Relaxed structures: LaIn0.5Y0.5O3/BaZrO3 on LaSc0.75Lu0.25O3(001)

Each layer is strained to the substrate's lattice, and an alloy is one ordered cell. In a superlattice, the layers' middles were held while the interfaces relaxed.

Bulk BaZrO3, strained in its (001) plane, started from a⁻a⁻c⁺ tilts (BaZrO3), relaxed in r2SCAN:
{"group": "P4/mbm", "cell": {"a": 5.778, "c": 4.287}, "sites": [["Ba", "2c", 0, 0.5, 0.5], ["O", "2b", 0, 0, 0.5], ["O", "4g", 0.2226, 0.2774, 0], ["Zr", "2a", 0, 0, 0]]}

Bulk BaZrO3, strained in its (001) plane, started from a⁻a⁻c⁻ tilts (BaZrO3), relaxed in r2SCAN:
{"group": "C2/c", "cell": {"a": 10.338, "b": 5.778, "c": 5.778, "beta": 123.97}, "sites": [["Ba", "4e", 0, 0.25, 0.25], ["O", "4e", 0, 0.2504, 0.75], ["O", "8f", 0.2498, 0.0344, 0.7154], ["Zr", "4c", 0.25, 0.25, 0]]}

A superlattice of the two layers (11 Ba, 6 In, 13 La, 72 O, 7 Y and 11 Zr atoms), relaxed in r2SCAN:
120
Lattice="5.778 0 0 0 5.778 0 0.3784 -0.0025 51.5754" pbc="T T T"
O 3.938 0.993 0.096
O 4.809 3.958 0.111
O 0.136 0.031 2.103
O 2.741 2.911 2.203
Ba 5.77 2.865 2.198
Ba 2.877 5.764 2.198
O 4.165 4.495 4.247
O 4.494 1.598 4.25
Zr 2.872 2.883 4.29
Zr 5.785 5.77 4.292
O 1.626 1.244 4.357
O 1.244 4.14 4.358
O 5.747 0.002 6.431
O 2.911 2.892 6.446
Ba 5.769 2.878 6.437
Ba 2.892 5.768 6.437
Zr 5.778 -0.001 8.573
O 4.135 1.245 8.575
O 1.246 1.642 8.571
Zr 2.889 2.888 8.573
O 4.532 4.134 8.575
O 1.643 4.531 8.571
O 2.886 2.888 10.716
Ba 5.778 2.888 10.716
Ba 2.889 5.777 10.716
O 5.781 5.777 10.716
O 1.643 1.244 12.861
O 4.532 1.642 12.858
Zr 2.889 2.888 12.86
O 1.246 4.133 12.861
O 4.135 4.531 12.858
Zr 5.778 5.777 12.86
O 2.892 2.887 15.003
Ba 5.778 2.887 15.003
Ba 2.889 5.776 15.003
O 5.775 5.776 15.003
Zr 5.779 0 17.146
O 1.248 1.638 17.136
Zr 2.882 2.892 17.143
O 1.638 4.532 17.12
O 4.146 1.261 17.169
O 4.518 4.147 17.156
Ba 2.883 0.013 19.291
O 2.822 2.898 19.289
Ba 5.782 2.903 19.254
O 5.818 5.742 19.296
O 4.569 1.687 21.253
Zr 2.899 2.897 21.439
Zr 5.755 0.012 21.453
O 1.21 4.113 21.512
O 4.014 4.625 21.475
O 1.697 1.167 21.601
O 5.408 0.044 23.522
O 3.109 2.639 23.496
La 2.993 0.154 23.575
Ba 5.797 2.951 23.625
O 1.898 4.774 25.183
O 1.057 1.812 25.581
Y 2.889 2.877 25.769
In 5.89 5.749 25.771
O 4.056 1.053 26.097
O 4.74 4.037 26.198
La 5.789 2.614 27.822
O 0.73 0.196 27.9
O 2.297 3.173 27.92
La 3.059 5.527 27.854
O 4.094 1.18 29.417
O 4.667 4.039 29.409
In 2.997 2.898 30.04
Y 5.859 5.774 30.043
O 1.3 1.745 30.628
O 1.858 4.597 30.625
La 2.902 0.263 32.163
O 3.699 2.623 32.169
La 6.003 3.155 32.213
O 5.204 5.516 32.216
O 1.842 4.641 33.747
O 1.245 1.726 33.795
Y 3.035 2.887 34.345
In 5.924 5.776 34.345
O 4.227 1.132 34.942
O 4.824 4.047 34.895
O 0.856 0.256 36.48
La 5.857 2.62 36.469
O 2.382 3.145 36.518
La 3.159 5.509 36.528
O 4.193 1.158 38.102
O 4.789 4.021 38.055
In 3.093 2.887 38.653
Y 5.982 5.776 38.653
O 1.993 4.615 39.203
O 1.396 1.752 39.25
La 3.027 0.264 40.777
O 3.804 2.628 40.787
La 0.328 3.153 40.836
O 5.329 5.517 40.825
O 1.365 1.731 42.407
O 1.957 4.642 42.357
In 6.043 0.003 42.951
Y 3.152 2.892 42.953
O 4.936 4.06 43.511
O 4.353 1.144 43.554
O 0.99 0.266 45.073
La 5.974 2.627 45.072
O 2.499 3.156 45.122
La 3.292 5.518 45.137
O 4.328 1.17 46.704
O 4.919 4.029 46.666
Y 0.351 0.002 47.231
In 3.201 2.898 47.238
O 2.118 4.627 47.812
O 1.525 1.751 47.857
O 3.877 2.683 49.336
La 3.169 0.295 49.395
La 0.412 3.144 49.427
O 5.536 5.585 49.424
O 2.025 4.674 51.021
O 1.471 1.676 51.064
Zr 6.064 0.017 51.513
Y 3.29 2.938 51.521
